Relaxed structures from a DFT study of these cases:
- Sn on Ga's site with added H near the interface of amorphous HfO2 on amorphous InGa3Zn2O8
- Sn on Ga's site near the interface of amorphous HfO2 on amorphous InGa3Zn2O8

They can include metastable forms and reference structures, such as a clean host or a free molecule. Learned potentials proposed many of the starting structures, and made any amorphous part.

A periodic cell (Ga29HHf40In10O160SnZn20, charge +2), relaxed in r2SCAN:
261
Lattice="11 0 0 0 11 0 0 0 25.96" pbc="T T T"
O 6.189 8.486 0.047
Ga 0.852 4.925 0.08
O 0.571 1.332 0.354
Ga 1.77 9.399 0.536
O 4.228 0.004 0.648
O 4.501 5.798 0.728
O 10.223 5.903 0.836
O 0.371 8.186 0.942
O 3.376 8.469 0.947
Zn 4.742 1.89 0.953
In 9.733 2.462 1.07
O 7.746 9.986 1.294
O 1.772 5.623 1.579
Zn 7.299 0.885 1.695
O 7.144 5.836 1.735
Zn 6.994 8.062 1.796
In 9.794 9.871 1.791
Zn 5.632 4.532 1.892
O 1.059 10.419 1.945
Ga 1.385 1.307 2.098
O 3.115 2.05 2.125
O 6.234 2.635 2.138
Ga 4.449 9.801 2.087
Ga 8.955 5.747 2.237
O 0.512 3.032 2.319
Ga 0.557 6.864 2.309
O 9.288 0.934 2.511
Zn 2.424 3.873 2.454
In 3.511 6.747 2.476
O 8.839 7.741 2.459
O 8.991 3.868 2.631
O 5.775 0.07 2.874
O 5.22 8.1 2.911
O 4.13 4.723 3.16
O 1.763 7.878 3.277
O 10.463 5.91 3.467
O 3.336 10.283 3.484
Zn 7.462 3.159 3.559
Zn 4.091 1.117 3.677
Ga 1.501 9.763 3.73
Ga 10.892 4.088 3.76
O 10.327 9.696 3.912
O 1.14 0.815 4.094
O 1.652 4.337 4.386
Ga 6.713 10.638 4.365
In 10.026 0.834 4.544
In 9.108 8.053 4.539
O 7.101 8.891 4.733
O 3.617 6.657 4.778
Ga 5.48 7.863 4.787
Ga 3.367 4.661 4.873
O 10.154 2.972 5.048
O 8.002 0.756 5.125
O 3.654 2.335 5.107
O 6.554 3.773 5.094
O 8.706 6.171 5.404
O 1.641 9.339 5.572
O 5.567 0.313 5.686
Ga 2.662 7.887 5.779
Ga 7.246 5.215 5.894
In 1.974 1.389 5.967
O 6.051 6.608 6.042
O 4.394 8.671 6.113
Zn 5.104 2.925 6.225
O 9.914 8.22 6.476
O 10.965 0.557 6.663
O 3.809 4.54 6.675
Zn 0.148 9.587 6.742
Ga 7.137 0.705 6.845
Ga 10.555 3.423 6.771
Ga 4.619 10.283 6.893
O 10.918 5.182 7.107
Zn 4.501 6.32 7.133
O 1.331 2.96 7.266
H 6.949 7.535 7.303
O 3.046 0.112 7.367
Sn 9.439 6.528 7.37
O 2.438 7.007 7.437
O 6.374 2.264 7.528
Zn 1.849 5.046 7.554
O 7.979 5.085 7.631
O 9.402 2.511 7.844
O 8.464 10.778 7.817
O 7.547 7.692 8.073
O 6.012 10.479 8.106
Ga 9.95 0.781 8.275
O 0.532 9.704 8.675
In 7.759 3.412 8.822
Ga 7.532 9.443 8.812
Ga 2.295 10.288 8.874
Zn 1.765 2.538 9.05
Zn 5.45 1.417 9.114
O 4.565 6.386 9.066
O 3.834 2.75 9.194
O 10.197 6.873 9.228
Ga 2.751 7.209 9.366
O 3.533 9.008 9.38
O 2.366 5.293 9.603
Ga 4.237 4.503 9.668
O 1.928 0.698 9.946
O 6.144 4.458 9.96
Ga 10.75 8.612 9.986
O 9.929 0.967 10.137
O 7.135 1.848 10.093
In 6.401 6.604 10.107
O 8.971 9.299 10.113
O 6.431 8.833 10.319
O 4.703 0.449 10.559
O 8.915 4.054 10.562
O 1.393 7.783 10.571
Ga 9.601 5.791 10.657
Ga 4.781 9.653 10.71
O 1.264 3.02 10.825
Ga 8.3 0.824 11.064
O 8.185 6.825 11.108
Zn 0.508 0.346 11.171
In 3.324 1.862 11.201
O 3.716 4.075 11.528
Ga 1.844 4.732 11.477
Zn 7.213 3.449 11.605
O 10.993 5.226 11.701
Ga 7.975 8.745 11.659
O 5.218 6.656 11.859
O 0.102 9.521 11.852
In 10.272 3.044 12.033
O 7.655 10.58 12.233
O 4.484 9.225 12.418
O 8.319 2.023 12.523
Ga 1.166 7.97 12.482
Ga 4.838 5.082 12.596
O 0.055 1.244 12.845
O 2.143 6.272 12.799
O 2.934 0.908 12.963
O 6.245 4.04 13.084
Zn 5.757 7.986 13.242
O 1.431 3.706 13.314
O 7.652 8.154 13.348
O 10.613 7.331 13.382
Zn 10.405 10.335 13.484
Zn 3.479 10.138 13.678
O 9.794 4.071 13.853
Hf 0.264 5.459 13.88
Hf 7.426 0.768 14.12
Hf 1.648 1.923 14.116
O 2.104 8.57 14.055
O 4.275 5.207 14.377
Zn 8.961 7.417 14.554
Hf 3.177 6.906 14.729
O 8.946 10.642 14.735
O 5.75 1.968 14.781
O 4.934 7.895 14.984
O 0.543 10.745 15.046
Hf 5.674 3.949 15.12
O 6.12 10.553 15.254
O 8.491 2.095 15.352
O 1.662 5.644 15.369
O 3.115 2.445 15.507
O 3.27 10.543 15.537
O 7.291 4.999 15.628
O 10.054 5.914 15.595
O 0.492 2.146 15.767
Hf 9.102 4.057 15.829
Hf 9.984 0.83 16.095
Hf 4.616 0.9 16.159
O 7.965 7.855 16.161
Hf 1.547 9.43 16.186
Hf 6.181 8.832 16.436
O 2.706 7.661 16.61
O 10.98 8.07 16.705
O 10.954 4.093 17.05
O 5.371 3.997 17.108
Hf 0.665 6.168 17.077
Hf 1.86 2.98 17.162
O 10.145 10.368 17.491
O 5.987 1.229 17.615
O 5.491 7.199 17.593
Hf 9.136 8.484 17.748
O 8.445 4.27 17.759
Hf 6.846 5.614 17.834
O 3.511 1.841 17.892
O 9.555 1.834 17.864
O 7.494 9.688 17.897
O 4.922 9.765 17.855
O 2.137 10.075 17.918
O 2.178 4.826 18.012
Hf 3.689 8.095 18.436
O 1.07 1.789 18.582
O 8.24 6.845 18.707
Hf 5.279 2.834 18.824
Hf 10.071 3.652 18.914
O 10.755 5.768 18.914
O 1.669 7.527 19.003
Hf 10.09 0.426 19.239
Hf 6.431 10.955 19.203
Hf 2.693 0.493 19.326
O 6.14 4.739 19.487
O 10.137 8.443 19.55
O 3.849 6.445 19.653
O 6.929 2.1 19.81
Hf 1.794 5.634 19.917
O 4.648 0.951 19.995
O 3.3 9.437 20.083
O 8.373 10.819 20.098
O 0.783 10.799 20.191
O 0.754 3.913 20.327
O 8.906 4.54 20.331
O 9.885 2.084 20.444
O 4.175 3.463 20.433
Hf 9.459 6.529 20.464
Hf 0.963 8.787 20.501
O 6.139 9.765 20.897
O 2.384 1.589 21.135
Hf 4.742 5.349 21.178
Hf 7.57 3.315 21.267
O 0.402 6.806 21.281
O 8.05 7.724 21.333
Hf 0.583 2.289 21.5
O 2.67 5.629 21.748
Hf 8.087 9.673 21.793
Hf 4.386 9.082 21.856
O 10.251 9.486 21.935
Hf 4.213 2.03 21.994
O 6.627 4.953 22.023
O 5.275 7.212 22.006
O 2.283 8.48 22.127
O 6.215 2.187 22.523
O 4.267 10.996 22.53
O 9.112 5.8 22.561
O 8.682 2.824 22.911
O 4.23 3.996 22.9
Hf 7.202 6.746 22.955
Hf 1.635 6.814 23.049
O 0.5 3.481 23.11
O 0.431 0.966 23.216
O 7.067 8.804 23.445
O 8.646 10.793 23.481
Hf 10.654 10.199 23.721
Hf 9.684 4.348 23.797
O 3.169 1.749 24.026
O 0.377 8.273 23.992
O 4.214 8.949 24.015
Hf 7.093 2.279 24.407
O 3.058 6.373 24.429
O 0.276 5.844 24.454
O 5.752 6.026 24.471
Hf 3.914 10.893 24.551
O 6.074 0.381 24.738
Hf 1.264 2.188 24.658
Hf 4.115 4.522 24.762
O 8.354 6.877 24.803
O 8.028 4.05 25.004
O 1.902 10.348 24.953
Hf 7.474 9.975 25.111
Hf 10.164 7.431 25.343
O 5.422 3.085 25.45
Hf 4.58 7.505 25.355
O 10.667 3.539 25.504
O 2.319 3.843 25.495
O 9.603 9.492 25.48
Zn 7.191 5.593 25.774
O 8.213 1.396 25.898

A periodic cell (Ga29HHf40In10O160SnZn20, charge +2), relaxed in r2SCAN:
261
Lattice="11 0 0 0 11 0 0 0 25.96" pbc="T T T"
O 6.202 8.493 0.027
Ga 0.894 4.902 0.071
O 0.622 1.352 0.373
Ga 1.787 9.411 0.525
O 4.299 0.021 0.663
O 4.522 5.789 0.718
O 10.254 5.905 0.835
O 0.362 8.213 0.885
O 3.403 8.484 0.898
Zn 4.787 1.912 0.965
In 9.767 2.46 1.071
O 7.769 9.968 1.291
O 1.79 5.597 1.574
Zn 7.328 0.861 1.717
O 7.162 5.833 1.723
Zn 7.032 8.033 1.755
In 9.83 9.846 1.772
O 1.104 10.424 1.944
Zn 5.661 4.552 1.966
Ga 1.432 1.32 2.113
Ga 4.518 9.804 2.076
O 3.17 2.066 2.166
O 6.235 2.638 2.17
Ga 8.966 5.678 2.22
Ga 0.525 6.842 2.235
O 0.576 3.049 2.349
In 3.483 6.808 2.396
O 8.872 7.707 2.432
O 9.355 0.899 2.465
O 8.976 3.818 2.607
Zn 2.522 3.885 2.574
O 5.265 8.113 2.854
O 5.838 0.046 2.966
O 1.721 7.887 3.148
O 4.183 4.877 3.245
O 10.474 5.89 3.455
O 3.4 10.218 3.49
Zn 7.522 3.007 3.616
Zn 4.139 1.078 3.678
Ga 1.565 9.711 3.708
Ga 0.002 4.112 3.79
O 10.327 9.664 3.911
O 1.188 0.775 4.086
O 1.754 4.427 4.417
In 10.088 0.813 4.486
In 9.152 7.977 4.493
Ga 6.768 10.591 4.462
O 3.557 6.942 4.74
Ga 5.427 7.83 4.719
O 7.123 8.821 4.802
Ga 3.404 5.053 4.947
O 8.018 0.935 4.95
O 10.233 2.957 5.009
O 3.742 2.058 5.235
O 6.663 3.606 5.199
O 8.759 6.086 5.395
O 1.692 9.348 5.57
O 5.914 6.368 5.728
O 5.82 0.187 5.941
Ga 7.263 5.16 5.854
In 2.003 1.253 5.99
Ga 2.766 7.982 6.045
Zn 4.96 3.071 6.293
O 4.566 8.618 6.366
O 9.859 8.194 6.477
O 10.867 0.48 6.62
Ga 7.318 1.129 6.704
O 3.728 4.628 6.693
Zn 0.162 9.518 6.713
Ga 10.576 3.315 6.759
H 7.365 8.368 6.79
Ga 4.723 10.315 7.104
O 10.956 5.064 7.173
O 1.292 2.795 7.267
Sn 9.519 6.443 7.317
O 3.041 0.006 7.407
Zn 1.94 5.088 7.518
Zn 5.398 7.025 7.457
O 6.286 2.381 7.582
O 9.197 2.442 7.64
O 2.182 7.137 7.559
O 7.885 5.237 7.677
O 7.226 8.041 7.701
O 8.255 10.877 7.763
Ga 9.852 0.725 8.215
O 5.727 10.462 8.622
O 0.471 9.722 8.663
In 7.719 3.495 8.817
Ga 7.401 9.533 8.846
Ga 2.243 10.253 8.911
Zn 1.77 2.506 9.05
O 4.609 6.465 9.074
Zn 5.437 1.448 9.2
O 3.809 2.756 9.174
O 10.117 6.886 9.192
Ga 2.728 7.233 9.386
O 3.475 9.017 9.497
Ga 4.208 4.512 9.618
O 2.41 5.322 9.625
O 1.94 0.678 9.98
O 6.085 4.469 10.015
Ga 10.692 8.618 9.961
O 8.91 9.324 10.045
O 9.908 0.979 10.054
O 7.161 1.903 10.082
In 6.292 6.558 10.419
O 6.423 8.738 10.39
O 8.898 4.065 10.524
Ga 9.584 5.792 10.633
O 1.305 7.755 10.575
Ga 4.834 9.782 10.662
O 4.795 0.607 10.821
O 1.223 3.031 10.799
Ga 8.309 0.856 11.047
Zn 0.464 0.346 11.142
O 8.192 6.831 11.131
In 3.266 1.885 11.262
O 3.668 4.042 11.538
Ga 1.812 4.73 11.468
Zn 7.142 3.405 11.597
O 10.965 5.236 11.69
Ga 7.978 8.762 11.653
O 0.021 9.518 11.834
In 10.235 3.08 12.04
O 5.043 6.641 12.044
O 7.692 10.591 12.208
O 4.53 9.295 12.384
O 8.28 2.041 12.521
Ga 1.117 7.964 12.472
Ga 4.72 5.008 12.685
O 10.944 1.234 12.794
O 2.112 6.241 12.806
O 2.77 0.851 12.96
O 6.229 4.072 13.082
O 1.351 3.668 13.303
Zn 5.732 8.076 13.276
O 7.634 8.159 13.341
O 10.586 7.326 13.394
Zn 10.346 10.35 13.469
Zn 3.448 10.135 13.628
O 9.737 4.106 13.849
Hf 0.246 5.457 13.886
O 2.084 8.56 14.025
Hf 7.376 0.774 14.11
Hf 1.514 1.867 14.126
O 4.248 5.142 14.482
Zn 8.926 7.384 14.551
Hf 3.167 6.893 14.723
O 8.906 10.653 14.73
O 5.676 1.968 14.772
O 4.914 7.883 15.006
O 0.539 10.823 15.034
Hf 5.755 3.954 15.132
O 6.1 10.552 15.244
O 8.398 2.103 15.357
O 1.65 5.635 15.373
O 2.968 2.328 15.519
O 3.28 10.481 15.515
O 7.348 5.016 15.642
O 10.065 5.905 15.617
O 0.306 2.246 15.729
Hf 9.155 4.028 15.858
Hf 9.912 0.84 16.099
Hf 4.568 0.885 16.156
O 7.955 7.854 16.161
Hf 1.538 9.451 16.16
Hf 6.171 8.838 16.435
O 2.677 7.658 16.596
O 10.972 8.088 16.689
O 5.39 4.004 17.103
O 10.966 4.122 17.1
Hf 0.683 6.198 17.087
Hf 1.811 2.983 17.154
O 10.136 10.377 17.482
O 5.961 1.229 17.598
O 5.49 7.207 17.6
Hf 9.134 8.491 17.739
O 8.452 4.276 17.773
Hf 6.863 5.624 17.832
O 4.907 9.773 17.842
O 9.517 1.846 17.868
O 3.496 1.869 17.9
O 7.488 9.698 17.884
O 2.124 10.09 17.893
O 2.197 4.819 18.012
Hf 3.687 8.093 18.42
O 1.037 1.765 18.549
O 8.251 6.855 18.705
Hf 5.272 2.843 18.81
Hf 10.065 3.661 18.936
O 10.764 5.778 18.928
O 1.669 7.52 18.98
Hf 10.096 0.432 19.23
Hf 6.431 10.97 19.191
Hf 2.693 0.495 19.316
O 6.142 4.75 19.483
O 10.147 8.451 19.535
O 3.851 6.46 19.657
O 6.926 2.106 19.791
Hf 1.803 5.627 19.911
O 4.647 0.95 19.987
O 3.289 9.44 20.062
O 8.374 10.826 20.084
O 0.788 10.803 20.189
O 0.765 3.903 20.321
O 8.911 4.554 20.349
O 9.888 2.084 20.445
O 4.184 3.468 20.43
Hf 9.473 6.542 20.465
Hf 0.975 8.787 20.485
O 6.139 9.766 20.879
O 2.39 1.595 21.119
Hf 4.755 5.353 21.173
Hf 7.568 3.311 21.26
O 0.417 6.815 21.275
O 8.052 7.725 21.321
Hf 0.589 2.283 21.502
O 2.677 5.62 21.742
Hf 4.388 9.082 21.841
Hf 8.083 9.677 21.776
O 10.245 9.486 21.913
Hf 4.224 2.031 21.985
O 6.643 4.956 22.018
O 5.284 7.215 22.007
O 2.299 8.478 22.112
O 6.228 2.183 22.512
O 4.275 10.993 22.52
O 9.138 5.818 22.573
O 8.697 2.828 22.897
O 4.251 3.997 22.892
Hf 7.221 6.745 22.953
Hf 1.653 6.812 23.04
O 0.519 3.474 23.107
O 0.441 0.96 23.212
O 7.092 8.801 23.439
O 8.647 10.811 23.456
Hf 10.646 10.198 23.693
Hf 9.706 4.342 23.79
O 3.197 1.745 24.012
O 0.386 8.276 23.961
O 4.231 8.952 23.998
Hf 7.12 2.265 24.398
O 3.078 6.369 24.418
O 0.303 5.838 24.452
O 5.773 6.017 24.458
Hf 3.952 10.895 24.547
O 6.093 0.377 24.712
Hf 1.295 2.171 24.655
Hf 4.143 4.513 24.758
O 8.355 6.865 24.813
O 8.059 4.036 25.002
O 1.939 10.374 24.954
Hf 7.491 9.974 25.104
Hf 10.175 7.424 25.307
Hf 4.603 7.5 25.325
O 5.454 3.075 25.433
O 9.602 9.489 25.441
O 10.69 3.533 25.5
O 2.348 3.828 25.468
Zn 7.194 5.561 25.767
O 8.22 1.385 25.905

A periodic cell (Ga29HHf40In10O160SnZn20), relaxed in r2SCAN:
261
Lattice="11 0 0 0 11 0 0 0 25.96" pbc="T T T"
Ga 0.857 4.845 0.17
O 0.621 1.33 0.378
Ga 1.806 9.351 0.538
O 4.495 5.745 0.736
O 4.272 10.993 0.659
O 0.56 8.018 0.786
O 10.249 5.803 0.917
O 3.443 8.46 0.921
Zn 4.743 1.895 0.973
In 9.732 2.435 1.075
O 7.653 9.989 1.294
Zn 7.248 0.872 1.692
O 1.818 5.498 1.67
O 7.162 5.853 1.656
Zn 7.06 7.96 1.73
In 9.764 9.867 1.767
O 1.033 10.361 1.917
Ga 1.396 1.29 2.126
O 6.183 2.619 2.135
Zn 5.685 4.581 2.059
Ga 4.487 9.78 2.095
O 3.145 2.031 2.182
Ga 0.493 6.762 2.246
O 9.033 7.806 2.185
O 0.572 3.026 2.385
O 9.306 0.876 2.457
O 8.848 3.682 2.53
Ga 8.868 5.548 2.458
In 3.448 6.774 2.469
Zn 2.619 3.847 2.7
O 5.23 8.083 2.86
O 5.751 0.057 3
O 1.673 7.842 3.17
O 4.228 4.911 3.381
O 10.536 5.769 3.497
O 3.315 10.163 3.471
Zn 7.51 2.843 3.624
Zn 4.036 1.009 3.711
Ga 1.465 9.656 3.723
Ga 0.157 4.072 3.883
O 10.29 9.669 3.906
O 1.152 0.754 4.055
O 8.084 6.06 4.175
In 9.064 7.935 4.303
In 10.067 0.803 4.484
Ga 6.747 10.653 4.472
O 1.881 4.298 4.562
Ga 5.459 7.892 4.708
O 7.129 8.888 4.699
O 8.005 0.998 4.928
O 3.454 6.915 4.885
O 10.234 2.978 5.04
O 6.58 3.559 5.103
Ga 3.45 5.066 5.169
O 3.655 1.951 5.285
Ga 7.204 5.2 5.497
O 1.617 9.382 5.612
O 5.89 6.444 5.718
O 5.876 0.24 5.986
In 1.893 1.138 6.024
O 10.159 7.568 5.98
Ga 2.723 8.044 6.126
Zn 5.03 2.9 6.181
O 4.562 8.703 6.332
O 10.758 0.27 6.537
Zn 10.96 9.26 6.686
Ga 7.446 1.142 6.764
Ga 10.475 3.373 6.813
O 4.056 4.541 6.852
Ga 4.759 10.376 7.13
O 7.99 5.221 7.212
O 1.046 2.553 7.336
O 3.062 0.023 7.432
O 10.586 5.097 7.393
Zn 5.549 7.216 7.404
O 9.092 2.326 7.567
O 6.308 2.356 7.574
Sn 9.206 6.829 7.582
O 2.051 7.413 7.727
O 8.274 10.81 7.817
H 9.521 8.644 7.87
Ga 9.927 0.625 8.206
O 7.292 7.663 8.226
Zn 1.021 5.801 8.328
O 5.78 10.418 8.64
In 7.715 3.624 8.666
O 0.455 9.852 8.695
Ga 4.217 4.655 8.795
O 4.538 6.644 8.916
Ga 7.455 9.442 8.876
Ga 2.242 10.341 8.938
Zn 1.796 2.624 9.034
Zn 5.485 1.536 9.188
O 3.791 2.86 9.162
O 10.328 6.843 9.34
Ga 2.862 7.399 9.479
O 6.039 4.634 9.562
O 3.511 9.174 9.583
O 2.412 5.452 9.65
O 2.001 0.774 10.022
O 9.927 1.002 10.041
Ga 10.751 8.714 10.029
O 7.203 2.053 10.076
In 6.317 6.651 10.198
O 8.958 9.332 10.162
O 8.879 4.151 10.456
O 6.446 8.837 10.501
O 1.393 7.872 10.633
Ga 4.894 9.9 10.695
O 4.892 0.723 10.82
O 1.15 3.138 10.767
Ga 9.572 5.846 10.753
Ga 8.319 0.923 11.013
Zn 0.505 0.442 11.145
In 3.348 1.991 11.242
O 8.156 6.86 11.163
Zn 7.234 3.459 11.546
Ga 1.869 4.78 11.454
O 3.574 4.014 11.714
O 0 5.296 11.736
Ga 7.971 8.804 11.707
O 5.084 6.692 11.881
O 0.095 9.603 11.873
In 10.286 3.129 12.03
O 7.692 10.681 12.221
O 4.539 9.374 12.406
O 8.362 2.095 12.503
Ga 4.757 5.069 12.544
Ga 1.156 8.04 12.515
O 10.989 1.281 12.824
O 2.13 6.316 12.846
O 2.829 0.93 12.953
O 6.271 4.139 12.976
Zn 5.71 8.062 13.207
O 1.311 3.709 13.346
O 10.605 7.395 13.411
O 7.616 8.226 13.391
Zn 10.375 10.409 13.473
Zn 3.478 10.213 13.655
O 9.726 4.184 13.828
Hf 0.268 5.508 13.895
Hf 7.413 0.801 14.086
Hf 1.562 1.921 14.115
O 2.119 8.618 14.078
O 4.324 5.241 14.39
Zn 8.94 7.44 14.553
O 5.725 2.024 14.695
Hf 3.191 6.918 14.725
O 8.928 10.675 14.736
Hf 5.771 4.016 15.044
O 4.926 7.945 14.979
O 0.548 10.813 15.055
O 8.456 2.135 15.341
O 6.127 10.613 15.27
O 1.679 5.658 15.389
O 3.024 2.432 15.508
O 3.312 10.57 15.547
O 7.354 5.066 15.597
O 10.084 5.952 15.627
O 0.379 2.218 15.758
Hf 9.153 4.076 15.822
Hf 9.94 0.854 16.107
Hf 4.602 0.995 16.111
O 7.952 7.881 16.164
Hf 1.569 9.465 16.159
Hf 6.17 8.864 16.433
O 2.703 7.674 16.612
O 10.997 8.116 16.702
O 5.418 3.943 17.024
O 10.966 4.129 17.073
Hf 0.695 6.217 17.095
Hf 1.828 3.001 17.154
O 10.128 10.387 17.496
O 5.947 1.208 17.607
O 5.479 7.184 17.555
O 8.444 4.272 17.73
Hf 9.139 8.498 17.741
Hf 6.856 5.63 17.802
O 9.516 1.838 17.881
O 3.497 1.882 17.893
O 4.947 9.71 17.936
O 7.499 9.707 17.897
O 2.149 10.097 17.901
O 2.192 4.83 18.026
Hf 3.688 8.08 18.44
O 1.044 1.787 18.558
O 8.241 6.851 18.685
Hf 5.276 2.846 18.797
Hf 10.057 3.65 18.909
O 10.753 5.772 18.914
O 1.654 7.516 18.988
Hf 6.404 10.94 19.213
Hf 10.067 0.419 19.251
Hf 2.674 0.506 19.315
O 6.08 4.77 19.42
O 10.136 8.447 19.543
O 3.836 6.457 19.677
O 6.916 2.099 19.787
Hf 1.78 5.625 19.929
O 4.628 0.935 19.989
O 3.251 9.421 20.096
O 8.354 10.814 20.115
O 0.772 10.798 20.18
O 0.73 3.902 20.326
O 8.86 4.533 20.277
O 4.183 3.447 20.426
Hf 9.461 6.51 20.449
O 9.857 2.084 20.454
Hf 0.967 8.78 20.513
O 6.13 9.749 20.922
O 2.364 1.605 21.128
Hf 4.738 5.326 21.178
Hf 7.602 3.264 21.273
O 0.404 6.797 21.271
O 8.049 7.695 21.314
Hf 0.557 2.282 21.522
O 2.655 5.6 21.753
Hf 8.093 9.638 21.8
Hf 4.364 9.049 21.864
O 10.26 9.481 21.922
Hf 4.207 2.01 21.991
O 6.634 4.909 21.982
O 5.285 7.185 22.009
O 2.268 8.45 22.156
O 6.221 2.142 22.493
O 9.13 5.733 22.486
O 4.226 10.966 22.519
O 8.7 2.802 22.915
O 4.234 3.969 22.895
Hf 7.224 6.693 22.942
O 0.482 3.47 23.115
Hf 1.613 6.771 23.078
O 0.425 0.931 23.222
O 7.153 8.733 23.464
O 8.662 10.761 23.486
Hf 10.654 10.151 23.734
Hf 9.667 4.362 23.839
O 3.166 1.716 24.017
O 0.293 8.2 23.959
O 4.252 8.921 24.014
Hf 7.097 2.213 24.391
O 3.078 6.357 24.411
O 0.289 5.789 24.501
O 5.762 5.964 24.451
Hf 3.916 10.862 24.552
O 6.058 0.322 24.68
Hf 1.264 2.168 24.66
O 8.423 6.659 24.737
Hf 4.127 4.481 24.775
O 1.91 10.297 24.942
O 8.027 3.952 25.017
Hf 7.475 9.964 25.13
O 5.419 3.014 25.397
Hf 10.163 7.359 25.402
Hf 4.607 7.454 25.357
O 10.667 3.483 25.505
O 2.319 3.816 25.468
O 9.601 9.438 25.512
Zn 7.184 5.49 25.763
O 8.2 1.301 25.868
O 6.26 8.398 25.941
